Relaxed point defects in ZnGeAs2 (I-42d)

Each is one defect in a periodic cell, named by the atoms that it adds and removes. Nearby atoms may have rearranged, and its site needn't be the most stable one. Unless it was free, the lattice is the bulk crystal's, which may come from another functional.

One As vacancy (As23Ge12Zn12, charge -3), loosely relaxed in r2SCAN+rVV10:
47
Lattice="2.8248 -8.4745 -5.579 2.8248 8.4745 -5.579 8.4745 -2.8248 5.579" pbc="T T T"
Zn 5.652 -2.759 -8.399
As 4.28 -4.225 -7.025
As 7.092 -1.4 -6.974
As 4.293 1.364 -6.991
Zn 8.451 -2.87 -5.575
Ge 5.64 -0.074 -5.554
Zn 2.869 2.821 -5.605
Ge 5.353 -5.907 -5.481
Zn 3.017 -7.881 -5.14
As 6.978 -4.329 -4.27
As 12.773 -4.13 -4.265
As 9.91 -1.448 -4.192
As 7.076 1.406 -4.216
As 4.261 4.257 -4.212
As 4.198 -1.454 -4.148
Zn 3.038 -6.27 -3.194
Ge 5.336 -8.15 -2.881
Zn 8.402 -5.665 -2.798
Ge 5.658 -2.911 -2.828
Ge 11.305 -2.875 -2.777
Zn 8.49 -0.007 -2.814
Ge 5.652 2.813 -2.819
Zn 2.825 -0.002 -2.731
As 4.205 -4.4 -1.55
As 9.961 -9.862 -1.387
As 7.083 -7.151 -1.38
As 9.865 -4.278 -1.383
As 7.045 -1.445 -1.414
As 9.907 1.437 -1.409
As 4.222 1.481 -1.392
As 7.086 4.244 -1.434
As 1.371 -1.274 -1.19
Ge 2.874 -2.848 -0.062
Ge 8.541 -8.45 0.031
Zn 5.706 -5.653 -0.049
Zn 11.297 -5.733 -0.001
Ge 8.48 -2.817 -0.005
Zn 5.587 -0.019 -0.04
Ge 8.495 2.857 -0.001
As 7.026 1.422 1.344
As 7.05 -4.204 1.4
As 9.901 -1.394 1.39
As 4.096 -1.305 1.404
As 10.003 -7.154 1.527
Zn 5.628 -2.708 2.771
Ge 8.466 0.07 2.754
Ge 8.544 -5.565 2.854

One As vacancy (As23Ge12Zn12, charge +1), loosely relaxed in r2SCAN+rVV10:
47
Lattice="2.8248 -8.4745 -5.579 2.8248 8.4745 -5.579 8.4745 -2.8248 5.579" pbc="T T T"
Zn 5.716 -2.902 -8.277
Zn 5.436 3.015 -8.214
As 7.093 -1.342 -7.032
As 4.241 1.374 -6.973
As 4.268 -4.314 -6.911
Zn 8.498 -2.855 -5.623
Zn 2.878 -2.81 -5.634
Ge 5.686 -0.009 -5.576
Zn 2.841 2.822 -5.569
Ge 5.685 5.628 -5.558
Ge 5.488 -5.89 -5.359
As 6.992 -4.257 -4.261
As 4.24 -1.398 -4.198
As 9.876 -1.409 -4.214
As 7.061 1.425 -4.168
As 4.258 4.219 -4.172
As 12.729 -4.294 -4.092
Ge 5.587 -8.345 -2.943
Zn 8.479 -5.593 -2.835
Ge 5.678 -2.813 -2.833
Ge 11.291 -2.822 -2.807
Zn 2.885 0.048 -2.799
Zn 8.49 0.014 -2.801
Ge 5.642 2.809 -2.753
As 7.06 -7.045 -1.467
As 9.893 -9.845 -1.406
As 4.286 -4.242 -1.413
As 9.892 -4.227 -1.415
As 1.49 -1.41 -1.399
As 7.091 -1.419 -1.42
As 9.915 1.412 -1.399
As 7.098 4.228 -1.406
As 4.213 1.424 -1.325
Zn 11.112 5.446 -0.161
Ge 8.452 -8.475 -0.03
Zn 5.681 -5.681 -0.008
Ge 8.491 -2.812 -0.012
Zn 5.669 -0.024 -0.045
Ge 8.498 2.803 0.004
As 9.875 -7.009 1.32
As 7.059 -4.215 1.376
As 4.233 -1.372 1.394
As 9.895 -1.406 1.402
As 7.053 1.414 1.38
Ge 8.478 -5.615 2.796
Zn 5.661 -2.807 2.787
Ge 8.502 0.029 2.778

One As vacancy (As23Ge12Zn12, charge -1), loosely relaxed in r2SCAN+rVV10:
47
Lattice="2.8248 -8.4745 -5.579 2.8248 8.4745 -5.579 8.4745 -2.8248 5.579" pbc="T T T"
Zn 5.727 -2.8 -8.332
Zn 5.509 2.948 -8.201
As 4.294 -4.221 -7.008
As 7.147 -1.429 -6.935
As 4.275 1.332 -6.942
Zn 2.874 -2.818 -5.652
Ge 5.709 -0.082 -5.553
Ge 11.264 -0.01 -5.59
Zn 2.879 2.82 -5.564
Ge 5.305 -5.924 -5.475
Zn 8.439 -2.948 -5.548
As 6.927 -4.37 -4.257
As 12.758 -4.225 -4.16
As 9.87 -1.457 -4.193
As 4.232 -1.425 -4.17
As 7.093 1.413 -4.194
As 4.281 4.244 -4.18
Ge 5.338 -8.246 -2.916
Zn 8.422 -5.63 -2.819
Ge 5.687 -2.857 -2.839
Ge 11.299 -2.829 -2.8
Zn 8.49 0.001 -2.796
Zn 2.904 0.059 -2.789
Ge 5.666 2.801 -2.778
As 7.063 -7.133 -1.462
As 9.909 -9.805 -1.431
As 4.306 -4.239 -1.38
As 9.872 -4.239 -1.416
As 1.513 -1.412 -1.394
As 7.058 -1.414 -1.402
As 9.944 1.406 -1.408
As 7.112 4.234 -1.406
As 4.22 1.477 -1.345
Zn 11.182 5.557 -0.179
Zn 5.749 -5.701 -0.022
Ge 2.9 -2.814 0.045
Ge 8.495 -2.8 -0.013
Zn 5.608 -0.012 -0.02
Ge 8.523 2.825 -0.021
As 9.919 -7.065 1.338
As 7.055 1.443 1.346
As 7.083 -4.214 1.398
As 9.899 -1.388 1.407
As 4.166 -1.302 1.472
Ge 8.523 -5.628 2.787
Zn 5.646 -2.772 2.775
Ge 8.5 0.102 2.753

One As vacancy (As23Ge12Zn12, charge -2, atomic moments summing to 0.6 μB), loosely relaxed in r2SCAN+rVV10:
47
Lattice="2.8248 -8.4745 -5.579 2.8248 8.4745 -5.579 8.4745 -2.8248 5.579" pbc="T T T"
Zn 5.669 -2.754 -8.408
Ge 8.152 0.207 -8.435
As 4.267 -4.199 -7.049
As 4.304 1.362 -6.995
As 7.091 -1.445 -6.927
Zn 2.878 2.823 -5.602
Ge 5.302 -5.891 -5.538
Zn 8.447 -2.921 -5.54
Ge 5.643 -0.076 -5.547
Zn 3.086 -7.915 -5.205
As 6.927 -4.371 -4.26
As 12.804 -4.096 -4.246
As 4.192 -1.454 -4.157
As 9.886 -1.454 -4.179
As 7.071 1.408 -4.208
As 4.266 4.255 -4.205
Zn 3.045 -6.185 -3.132
Zn 8.398 -5.665 -2.807
Ge 5.654 -2.893 -2.828
Ge 11.301 -2.864 -2.776
Zn 2.831 0.002 -2.754
Zn 8.476 -0.001 -2.805
Ge 5.649 2.813 -2.806
As 4.203 -4.355 -1.53
As 9.968 -9.84 -1.366
As 7.041 -7.143 -1.42
As 9.849 -4.267 -1.395
As 7.035 -1.429 -1.405
As 9.917 1.429 -1.409
As 4.205 1.473 -1.39
As 7.09 4.243 -1.421
As 1.406 -1.294 -1.225
Ge 8.483 -8.463 0.013
Zn 5.685 -5.652 -0.049
Zn 11.288 -5.713 -0.025
Ge 2.879 -2.84 -0.036
Ge 8.478 -2.806 -0.008
Zn 5.594 0.009 -0.027
Ge 8.535 2.879 -0.01
As 7.052 1.459 1.336
As 7.07 -4.224 1.397
As 9.899 -1.39 1.39
As 4.141 -1.316 1.431
As 9.98 -7.157 1.465
Ge 8.464 0.083 2.747
Zn 5.664 -2.748 2.802
Ge 8.548 -5.591 2.851

One As vacancy (As23Ge12Zn12, charge -4, atomic moments summing to 0.5 μB), relaxed in r2SCAN+rVV10:
47
Lattice="2.8248 -8.4745 -5.579 2.8248 8.4745 -5.579 8.4745 -2.8248 5.579" pbc="T T T"
Zn 5.637 -2.807 -8.375
As 4.339 1.399 -7.067
As 4.264 -4.234 -6.962
As 7.089 -1.385 -7.027
Zn 8.463 -2.84 -5.618
Ge 5.65 -0.058 -5.596
Zn 2.889 2.805 -5.639
Ge 5.253 -5.869 -5.283
Zn 3.145 -7.984 -5.088
As 7.003 -4.273 -4.274
As 12.762 -4.17 -4.253
As 9.916 -1.432 -4.226
As 7.084 1.409 -4.232
As 4.255 4.233 -4.205
As 4.208 -1.421 -4.142
Zn 3.151 -6.109 -3.282
Ge 5.229 -8.166 -3.083
Zn 8.386 -5.644 -2.785
Ge 5.67 -2.889 -2.818
Ge 11.312 -2.855 -2.802
Zn 8.486 -0.013 -2.825
Ge 5.628 2.769 -2.791
Zn 2.835 0.01 -2.686
As 4.213 -4.404 -1.563
As 7.01 -7.197 -1.489
As 9.866 -4.243 -1.385
As 7.034 -1.413 -1.393
As 9.899 1.429 -1.412
As 7.09 4.217 -1.436
As 10.012 -9.92 -1.33
As 4.153 1.522 -1.298
As 1.374 -1.269 -1.162
Zn 5.73 -5.676 -0.097
Ge 8.525 -8.429 -0.04
Zn 11.28 -5.693 0.017
Ge 2.893 -2.853 -0.036
Ge 8.477 -2.801 0.002
Zn 5.537 -0.024 -0.003
Ge 8.477 2.825 0.018
As 7.055 -4.232 1.375
As 9.916 -1.392 1.399
As 7.016 1.401 1.383
As 9.951 -7.132 1.493
As 4.116 -1.364 1.461
Zn 5.682 -2.747 2.799
Ge 8.474 0.049 2.798
Ge 8.554 -5.571 2.85

One Zn vacancy (As24Ge12Zn11, charge -2), loosely relaxed in r2SCAN+rVV10:
47
Lattice="2.8248 -8.4745 -5.579 2.8248 8.4745 -5.579 8.4745 -2.8248 5.579" pbc="T T T"
Zn 5.599 -2.735 -8.476
As 4.252 -4.214 -7.031
As 7.051 -1.404 -6.999
As 4.234 1.398 -6.998
Ge 5.592 -5.659 -5.573
Zn 2.829 -2.852 -5.581
Zn 8.481 -2.822 -5.607
Ge 5.629 -0.01 -5.583
Zn 2.831 2.814 -5.577
As 4.134 -7.243 -4.404
As 12.823 -4.054 -4.377
As 7.047 -4.233 -4.206
As 4.197 -1.407 -4.151
As 9.883 -1.415 -4.183
As 7.052 1.413 -4.188
As 4.249 4.248 -4.188
Zn 2.888 -5.755 -2.9
Ge 5.614 -8.425 -2.848
Zn 8.463 -5.643 -2.795
Ge 11.326 -2.877 -2.845
Ge 5.643 -2.835 -2.799
Zn 8.47 -0.001 -2.789
Ge 5.644 2.825 -2.791
Zn 2.72 -0.059 -2.687
As 7.064 -7.079 -1.398
As 4.235 -4.279 -1.429
As 9.885 -4.234 -1.391
As 7.054 -1.424 -1.38
As 4.209 1.425 -1.392
As 9.886 1.414 -1.396
As 7.093 4.213 -1.392
As 10.075 -9.967 -1.201
As 1.262 -1.347 -1.175
Ge 8.504 -8.518 -0.039
Zn 5.677 -5.638 0.009
Ge 2.837 -2.812 -0.027
Ge 8.48 -2.828 0.019
Zn 5.622 0.002 0.017
Ge 8.532 2.851 0.041
As 9.884 -7.087 1.399
As 7.082 -4.245 1.441
As 9.884 -1.406 1.424
As 7.066 1.425 1.387
As 4.262 -1.436 1.451
Ge 8.548 -5.64 2.837
Ge 8.419 -0.017 2.819
Zn 5.757 -2.766 2.897

One Ge vacancy (As24Ge11Zn12, charge -4), relaxed in r2SCAN+rVV10:
47
Lattice="2.8248 -8.4745 -5.579 2.8248 8.4745 -5.579 8.4745 -2.8248 5.579" pbc="T T T"
Zn 5.669 -0.022 -11.089
Ge 8.464 -0.142 -8.312
Zn 5.778 -2.708 -8.247
Zn 5.52 2.716 -8.226
As 4.247 -4.211 -6.957
As 6.918 -1.143 -6.792
As 4.331 1.196 -6.758
Zn 8.328 -2.746 -5.692
Zn 2.909 2.817 -5.694
Ge 5.638 -5.693 -5.583
Ge 11.277 -0.011 -5.578
Ge 5.672 5.608 -5.587
Zn 2.884 -2.741 -5.461
Zn 8.424 2.69 -5.444
As 4.479 -1.3 -4.369
As 6.791 1.266 -4.384
As 7.027 -4.24 -4.189
As 9.813 -1.41 -4.222
As 4.262 -7.081 -4.105
As 12.676 -4.209 -4.097
As 4.224 4.264 -4.148
Zn 2.936 -0.112 -2.928
Zn 8.368 0.133 -2.945
Ge 5.754 2.8 -2.873
Zn 8.467 -5.631 -2.797
Ge 5.513 -2.832 -2.85
Ge 11.319 2.812 -2.776
Zn 8.483 5.635 -2.795
Ge 11.307 -2.659 -2.729
As 7.065 -1.445 -1.49
As 4.245 1.429 -1.459
As 9.911 -9.896 -1.381
As 7.061 -7.075 -1.411
As 4.252 -4.325 -1.357
As 9.914 -4.229 -1.411
As 1.45 -1.395 -1.396
As 9.847 1.418 -1.407
As 7.027 4.277 -1.363
Zn 5.689 0.004 -0.093
Ge 8.468 -2.82 -0.046
Ge 8.487 2.882 -0.002
As 4.293 -1.413 1.337
As 9.905 -7.085 1.405
As 7.083 -4.263 1.387
As 9.915 -1.413 1.359
As 7.08 1.415 1.383
Ge 8.516 -0.011 2.782

One Ge vacancy (As24Ge11Zn12, charge -3, atomic moments summing to 0.6 μB), relaxed in r2SCAN+rVV10:
47
Lattice="2.8248 -8.4745 -5.579 2.8248 8.4745 -5.579 8.4745 -2.8248 5.579" pbc="T T T"
Zn 5.675 -0.01 -11.117
Zn 5.725 -2.746 -8.277
Ge 8.446 -0.104 -8.329
Zn 5.569 2.745 -8.26
As 4.232 -4.213 -6.952
As 6.875 -1.17 -6.837
As 4.377 1.216 -6.809
Ge 5.651 -5.68 -5.597
Zn 8.338 -2.741 -5.638
Ge 11.285 -0.008 -5.582
Zn 2.905 2.795 -5.617
Ge 5.669 5.613 -5.588
Zn 2.879 -2.744 -5.446
Zn 8.436 2.697 -5.438
As 4.481 -1.298 -4.38
As 6.803 1.287 -4.375
As 7.023 -4.229 -4.184
As 9.833 -1.394 -4.2
As 4.259 -7.061 -4.138
As 12.689 -4.224 -4.139
As 4.244 4.254 -4.143
Zn 2.941 -0.124 -2.925
Zn 8.364 0.13 -2.923
Ge 5.758 2.801 -2.851
Zn 8.467 -5.631 -2.795
Ge 5.512 -2.821 -2.843
Ge 11.315 2.814 -2.767
Ge 11.325 -2.719 -2.741
As 7.057 -1.443 -1.48
As 4.246 1.426 -1.46
As 9.906 -9.893 -1.393
As 7.055 -7.069 -1.408
As 4.263 -4.313 -1.351
As 9.909 -4.237 -1.403
As 1.454 -1.398 -1.399
As 9.863 1.393 -1.404
As 7.031 4.293 -1.365
Zn 5.672 0.001 -0.079
Ge 8.465 -2.82 -0.043
Ge 8.478 2.862 -0.002
As 9.893 -7.078 1.41
As 7.083 -4.26 1.388
As 4.272 -1.411 1.353
As 9.906 -1.432 1.377
As 7.069 1.411 1.383
Zn 5.659 -2.832 2.777
Ge 8.509 -0.004 2.783

One interstitial As atom (As25Ge12Zn12, charge +1), loosely relaxed in r2SCAN+rVV10:
49
Lattice="2.8248 -8.4745 -5.579 2.8248 8.4745 -5.579 8.4745 -2.8248 5.579" pbc="T T T"
Zn 6.56 -2.763 -8.413
As 7.278 -1.228 -6.873
As 4.217 1.478 -6.931
As 3.735 -4.421 -6.745
Ge 5.605 -5.628 -5.645
Zn 8.558 -2.846 -5.589
Ge 11.293 -0.054 -5.564
Ge 5.631 0.034 -5.605
Zn 2.887 8.321 -5.51
As 4.562 4.17 -4.432
As 7.089 -4.24 -4.289
As 4.247 -7.083 -4.21
As 4.252 -1.401 -4.219
As 7.131 1.351 -4.225
As 12.518 -4.253 -4.143
As 9.872 -1.423 -4.144
Ge 5.719 -2.826 -2.902
Ge 5.7 2.739 -2.893
Zn 8.401 5.574 -2.863
Ge 5.757 -8.402 -2.85
Zn 2.839 -5.668 -2.812
Zn 8.47 -5.618 -2.834
Zn 2.77 -0.03 -2.849
Zn 8.482 -0.016 -2.764
Ge 11.25 2.799 -2.78
Ge 11.255 -2.759 -2.693
As 4.373 -4.271 -1.537
As 4.149 1.455 -1.52
As 6.979 4.201 -1.502
As 7.158 -7.057 -1.407
As 9.793 -4.177 -1.399
As 1.443 -1.476 -1.422
As 7.009 -1.39 -1.426
As 9.828 1.44 -1.37
As 9.741 -10.142 -1.28
Ge 3.047 -2.818 -0.185
Zn 5.564 0.065 -0.116
Ge 8.309 2.814 -0.055
Zn 5.689 -5.682 -0.044
Ge 8.394 -2.785 -0.008
Zn 11.095 -5.49 0.134
Zn 11.227 0.081 0.071
As 4.299 -1.386 1.333
As 9.839 -7.089 1.44
As 7.047 -4.26 1.378
As 9.815 -1.413 1.408
As 6.946 1.363 1.382
As 10.135 1.969 2.272
Ge 8.197 -0.231 2.827

One interstitial As atom (As25Ge12Zn12, charge +3), loosely relaxed in r2SCAN+rVV10:
49
Lattice="2.8248 -8.4745 -5.579 2.8248 8.4745 -5.579 8.4745 -2.8248 5.579" pbc="T T T"
Zn 5.803 -2.634 -8.22
As 4.37 1.308 -7.071
As 4.161 -4.276 -6.952
As 7.196 -1.328 -6.88
Zn 2.967 2.596 -5.729
Ge 5.661 -5.648 -5.574
Ge 11.246 0.005 -5.557
Zn 8.499 -2.836 -5.487
Ge 5.703 0 -5.528
As 4.232 -7.051 -4.204
As 7.04 -4.23 -4.17
As 12.669 -4.238 -4.229
As 4.247 -1.406 -4.201
As 7.102 1.447 -4.154
As 4.339 4.19 -4.249
As 9.893 -1.415 -4.124
Ge 5.676 -8.423 -2.819
Zn 2.858 -5.609 -2.844
Zn 8.441 -5.634 -2.783
Ge 11.277 -2.856 -2.759
Ge 5.628 -2.824 -2.797
Zn 2.883 0.007 -2.813
Zn 8.461 -0.029 -2.739
Ge 5.65 2.743 -2.722
As 1.391 -1.364 -1.465
As 7.056 -7.043 -1.385
As 4.212 -4.228 -1.401
As 9.845 -4.232 -1.392
As 7.017 -1.412 -1.394
As 4.212 1.393 -1.362
As 9.896 1.449 -1.392
As 6.985 4.298 -1.439
As 9.751 -9.978 -1.319
Ge 2.829 -2.722 -0.105
Ge 8.349 2.871 -0.073
Zn 5.637 -5.619 -0.019
Zn 11.258 -5.577 0.015
Ge 8.423 -2.822 -0.041
Zn 0.026 0.004 -0.01
Zn 5.632 -0.023 0.009
As 9.892 -7.077 1.363
As 7.05 -4.236 1.386
As 4.204 -1.408 1.39
As 9.829 -1.441 1.437
As 7.003 1.415 1.402
As 10.281 1.396 1.434
Ge 8.505 -5.636 2.728
Zn 5.611 -2.842 2.726
Ge 8.308 -0.096 2.869

One interstitial As atom (As25Ge12Zn12, charge -1), loosely relaxed in r2SCAN+rVV10:
49
Lattice="2.8248 -8.4745 -5.579 2.8248 8.4745 -5.579 8.4745 -2.8248 5.579" pbc="T T T"
Zn 5.759 -2.565 -8.533
Zn 5.607 2.904 -8.171
Ge 8.786 -0.228 -8.149
As 4.231 -3.921 -7.185
As 4.23 1.425 -6.888
As 7.098 -1.422 -6.847
Ge 5.463 -5.323 -5.649
Zn 8.393 2.867 -5.581
Zn 2.846 2.95 -5.564
Zn 8.487 -2.831 -5.456
Ge 5.69 0.041 -5.515
As 5.062 -8.321 -4.655
As 3.609 -6.453 -4.63
As 12.722 -4.049 -4.281
As 9.906 -1.339 -4.155
As 4.278 4.337 -4.18
As 7.011 -4.205 -4.114
As 4.221 -1.33 -4.14
As 7.018 1.513 -4.113
Zn 8.447 -5.625 -2.757
Ge 5.634 -2.758 -2.766
Ge 11.307 -2.759 -2.782
Zn 2.751 0.052 -2.758
Zn 8.458 0.075 -2.803
Zn 8.544 5.307 -2.76
Ge 5.477 2.787 -2.678
As 9.655 -9.714 -1.682
As 9.855 -4.154 -1.394
As 4.224 -4.137 -1.357
As 1.317 -1.402 -1.443
As 7.043 -1.32 -1.391
As 9.884 1.47 -1.422
As 7.07 -7.001 -1.301
As 6.998 4.206 -1.335
As 3.979 1.374 -1.107
Ge 8.505 -8.407 0.023
Zn 11.296 -5.554 -0.009
Ge 2.851 -2.676 0.043
Ge 8.475 -2.709 -0.012
Ge 8.502 2.893 0.001
Zn 5.663 0.038 0.101
As 7.132 -4.271 1.306
As 9.95 -7.025 1.425
As 9.894 -1.301 1.401
As 7.074 1.521 1.382
As 4.54 -1.597 1.514
Ge 8.484 -5.655 2.697
Ge 8.479 0.137 2.75
Zn 8.195 -2.679 5.227

One interstitial As atom (As25Ge12Zn12, charge -3), loosely relaxed in r2SCAN+rVV10:
49
Lattice="2.8248 -8.4745 -5.579 2.8248 8.4745 -5.579 8.4745 -2.8248 5.579" pbc="T T T"
Ge 8.419 -0.285 -8.278
Zn 4.498 -2.345 -7.925
As 4.259 1.496 -7.051
As 6.767 -1.605 -6.971
As 3.853 -4.849 -5.977
Zn 8.401 -2.854 -5.615
Ge 5.661 0.08 -5.618
Zn 2.83 2.854 -5.572
Zn 3.244 -2.642 -5.394
Ge 5.905 -5.704 -5.198
As 12.671 -3.988 -4.454
As 7.081 1.517 -4.252
As 9.766 -1.312 -4.246
As 4.177 4.41 -4.215
As 4.376 -7.214 -4.057
As 4.357 -1.145 -3.992
As 7.326 -4.232 -3.922
Zn 2.9 -5.633 -2.888
Ge 11.293 -2.711 -2.944
Ge 5.557 2.891 -2.941
Ge 5.792 -2.698 -2.787
Zn 8.394 0.094 -2.809
Zn 2.614 0.163 -2.843
Ge 11.256 2.809 -2.816
Zn 8.722 -5.819 -2.672
As 1.905 3.788 -2.623
As 9.962 -9.855 -1.557
As 10.407 -4.472 -1.523
As 4.368 -4.216 -1.522
As 1.475 -1.472 -1.473
As 4.09 1.55 -1.488
As 6.991 4.309 -1.542
As 7.096 -7.204 -1.428
As 9.842 1.46 -1.392
As 7.065 -1.302 -1.311
Ge 8.493 -3.116 -0.425
Zn 0.183 0.116 -0.173
Zn 5.431 0.071 -0.212
Zn 5.741 -5.659 -0.086
Ge 2.914 -2.9 -0.107
Ge 8.402 2.945 -0.12
Ge 8.553 -8.503 -0.015
As 9.773 -1.622 1.011
As 6.93 1.438 1.121
As 7.111 -4.253 1.32
As 4.256 -1.423 1.3
As 9.909 -6.984 1.371
Ge 8.368 -0.108 2.254
Zn 5.691 -2.813 2.676

One interstitial As atom (As25Ge12Zn12, charge +2, atomic moments summing to 0.6 μB), loosely relaxed in r2SCAN+rVV10:
49
Lattice="2.8248 -8.4745 -5.579 2.8248 8.4745 -5.579 8.4745 -2.8248 5.579" pbc="T T T"
Zn 6.567 -2.687 -8.433
As 4.229 1.448 -6.962
As 3.872 -4.386 -6.823
As 7.267 -1.205 -6.839
Ge 5.647 -5.645 -5.626
Ge 5.612 0.044 -5.572
Ge 11.282 -0.033 -5.557
Zn 8.533 -2.835 -5.538
Zn 2.901 8.38 -5.544
As 4.483 4.102 -4.404
As 4.241 -7.057 -4.202
As 7.06 -4.227 -4.242
As 12.552 -4.231 -4.193
As 4.235 -1.407 -4.212
As 7.117 1.375 -4.211
As 9.885 -1.421 -4.135
Ge 5.671 -2.82 -2.857
Ge 5.75 -8.383 -2.841
Zn 2.828 -5.649 -2.809
Zn 8.467 -5.617 -2.833
Zn 2.785 -0.025 -2.839
Zn 8.466 -0.026 -2.766
Ge 5.698 2.732 -2.825
Ge 11.267 2.805 -2.81
Zn 8.414 5.587 -2.844
Ge 11.254 -2.789 -2.698
As 4.316 -4.268 -1.482
As 4.174 1.415 -1.475
As 6.971 4.232 -1.462
As 7.146 -7.043 -1.4
As 9.802 -4.202 -1.399
As 1.425 -1.46 -1.432
As 7.014 -1.405 -1.415
As 9.846 1.433 -1.403
As 9.748 -10.086 -1.286
Ge 2.969 -2.799 -0.14
Zn 5.586 0.02 -0.078
Ge 8.327 2.809 -0.086
Zn 5.676 -5.673 -0.039
Ge 8.393 -2.814 -0.013
Zn 11.197 -0.014 -0.001
Zn 11.147 -5.526 0.081
As 9.86 -7.084 1.413
As 7.034 -4.262 1.382
As 4.27 -1.398 1.365
As 9.811 -1.446 1.406
As 6.962 1.378 1.383
As 10.16 1.902 2.081
Ge 8.232 -0.213 2.813

One interstitial Zn atom (As24Ge12Zn13, charge +2), loosely relaxed in r2SCAN+rVV10:
49
Lattice="2.8248 -8.4745 -5.579 2.8248 8.4745 -5.579 8.4745 -2.8248 5.579" pbc="T T T"
Zn 5.674 -2.783 -8.344
Zn 5.662 2.813 -8.336
As 4.311 -4.239 -6.956
As 7.058 -1.364 -6.951
As 4.222 1.444 -6.934
Zn 2.86 -8.439 -5.553
Ge 5.676 -5.668 -5.565
Zn 2.861 -2.856 -5.596
Zn 8.47 -2.749 -5.561
Ge 5.659 0.039 -5.566
Ge 11.297 0.009 -5.55
Zn 8.492 2.789 -5.586
Zn 2.858 2.891 -5.537
As 4.261 -7.048 -4.161
As 7.09 -4.229 -4.216
As 4.242 -1.413 -4.222
As 7.063 1.438 -4.152
As 4.255 4.296 -4.155
As 12.76 -4.156 -4.119
As 9.883 -1.377 -4.138
Ge 5.592 -2.896 -2.88
Ge 5.655 -8.471 -2.788
Zn 8.408 -5.618 -2.757
Ge 11.303 -2.78 -2.766
Zn 8.477 0.04 -2.777
Ge 5.675 2.877 -2.79
Zn 2.95 -0.041 -2.736
As 7.078 -7.085 -1.389
As 9.935 -4.276 -1.417
As 4.246 -4.245 -1.373
As 7.021 -1.524 -1.407
As 1.435 -1.377 -1.381
As 4.284 1.449 -1.396
As 9.937 1.579 -1.39
As 7.049 4.309 -1.378
As 9.865 -9.896 -1.341
Zn 8.535 -0.007 -0.084
Ge 8.451 -2.964 -0.013
Ge 2.854 -2.801 -0.006
Zn 5.628 -0.017 0.009
Ge 8.517 3.003 0.022
As 9.942 -7.083 1.386
As 7.032 -4.28 1.423
As 9.851 -1.455 1.442
As 4.25 -1.408 1.424
As 7.132 1.446 1.414
Ge 8.593 -5.597 2.707
Zn 5.673 -2.808 2.796
Ge 8.483 -0.002 2.922

One interstitial Zn atom (As24Ge12Zn13, charge +1, atomic moments summing to 0.6 μB), relaxed in r2SCAN+rVV10:
49
Lattice="2.8248 -8.4745 -5.579 2.8248 8.4745 -5.579 8.4745 -2.8248 5.579" pbc="T T T"
Zn 5.674 -2.787 -8.351
Zn 5.638 2.809 -8.354
As 4.312 -4.236 -6.949
As 7.067 -1.38 -6.948
As 4.221 1.422 -6.942
Zn 2.858 -8.454 -5.56
Ge 5.679 -5.67 -5.563
Zn 2.852 -2.842 -5.612
Zn 8.472 -2.786 -5.553
Ge 5.656 0.024 -5.567
Ge 11.301 0.012 -5.547
Zn 2.853 2.855 -5.535
As 4.253 -7.054 -4.162
As 7.07 -4.237 -4.19
As 4.227 -1.415 -4.213
As 9.883 -1.386 -4.153
As 7.06 1.447 -4.168
As 4.249 4.279 -4.16
As 12.75 -4.184 -4.145
Ge 5.58 -2.894 -2.858
Ge 5.66 -8.471 -2.784
Ge 11.304 -2.798 -2.785
Zn 8.475 0.043 -2.795
Ge 5.67 2.871 -2.79
Zn 8.405 -5.615 -2.731
Zn 2.956 -0.033 -2.712
As 7.062 -7.078 -1.366
As 4.22 -4.259 -1.386
As 9.922 -4.263 -1.424
As 7.037 -1.481 -1.444
As 1.462 -1.375 -1.374
As 4.3 1.448 -1.377
As 9.937 1.521 -1.416
As 7.058 4.306 -1.397
As 9.869 -9.892 -1.336
Zn 5.663 -5.643 0.009
Ge 8.483 -2.898 -0.025
Ge 2.85 -2.815 0
Zn 5.661 0.003 0.015
Zn 8.519 -0.005 -0.039
Ge 8.501 2.951 0
As 9.936 -7.06 1.383
As 7.071 -4.234 1.405
As 4.256 -1.397 1.406
As 7.097 1.478 1.449
As 9.903 -1.466 1.48
Ge 8.581 -5.573 2.725
Zn 5.676 -2.797 2.784
Ge 8.489 0.001 2.913

One interstitial Ge atom (As24Ge13Zn12, charge +2), loosely relaxed in r2SCAN+rVV10:
49
Lattice="2.8248 -8.4745 -5.579 2.8248 8.4745 -5.579 8.4745 -2.8248 5.579" pbc="T T T"
Zn 5.768 -2.701 -8.226
As 4.351 1.33 -7.065
As 4.182 -4.268 -6.917
As 7.157 -1.347 -6.895
Zn 2.974 2.661 -5.717
Ge 5.671 -5.654 -5.569
Ge 11.256 -0.006 -5.552
Zn 8.482 -2.825 -5.507
Ge 5.687 0.004 -5.545
As 4.244 -7.063 -4.204
As 7.052 -4.231 -4.164
As 12.686 -4.223 -4.199
As 4.247 -1.4 -4.185
As 7.09 1.439 -4.17
As 4.296 4.23 -4.212
As 9.876 -1.412 -4.13
Ge 5.668 -8.45 -2.814
Zn 2.862 -5.62 -2.846
Zn 8.456 -5.629 -2.773
Ge 5.64 -2.821 -2.793
Ge 11.277 -2.843 -2.771
Zn 2.87 -0.001 -2.779
Zn 8.446 -0.016 -2.761
Ge 5.643 2.786 -2.783
As 6.976 4.317 -1.462
As 7.069 -7.067 -1.396
As 4.229 -4.236 -1.406
As 9.87 -4.233 -1.38
As 1.407 -1.404 -1.435
As 7.038 -1.416 -1.387
As 4.238 1.416 -1.379
As 9.878 1.445 -1.42
As 9.772 -9.983 -1.317
Ge 2.835 -2.78 -0.064
Ge 8.362 2.916 -0.09
Zn 5.651 -5.64 -0.027
Zn 11.273 -5.601 0.036
Ge 8.447 -2.824 -0.024
Zn 0.035 -0.015 -0.005
Zn 5.651 -0.001 -0.002
As 9.884 -7.072 1.377
As 7.053 -4.24 1.377
As 4.221 -1.399 1.375
As 9.86 -1.444 1.429
As 7.022 1.431 1.403
Ge 10.096 1.385 1.391
Ge 8.491 -5.639 2.74
Zn 5.624 -2.83 2.717
Ge 8.337 -0.097 2.889
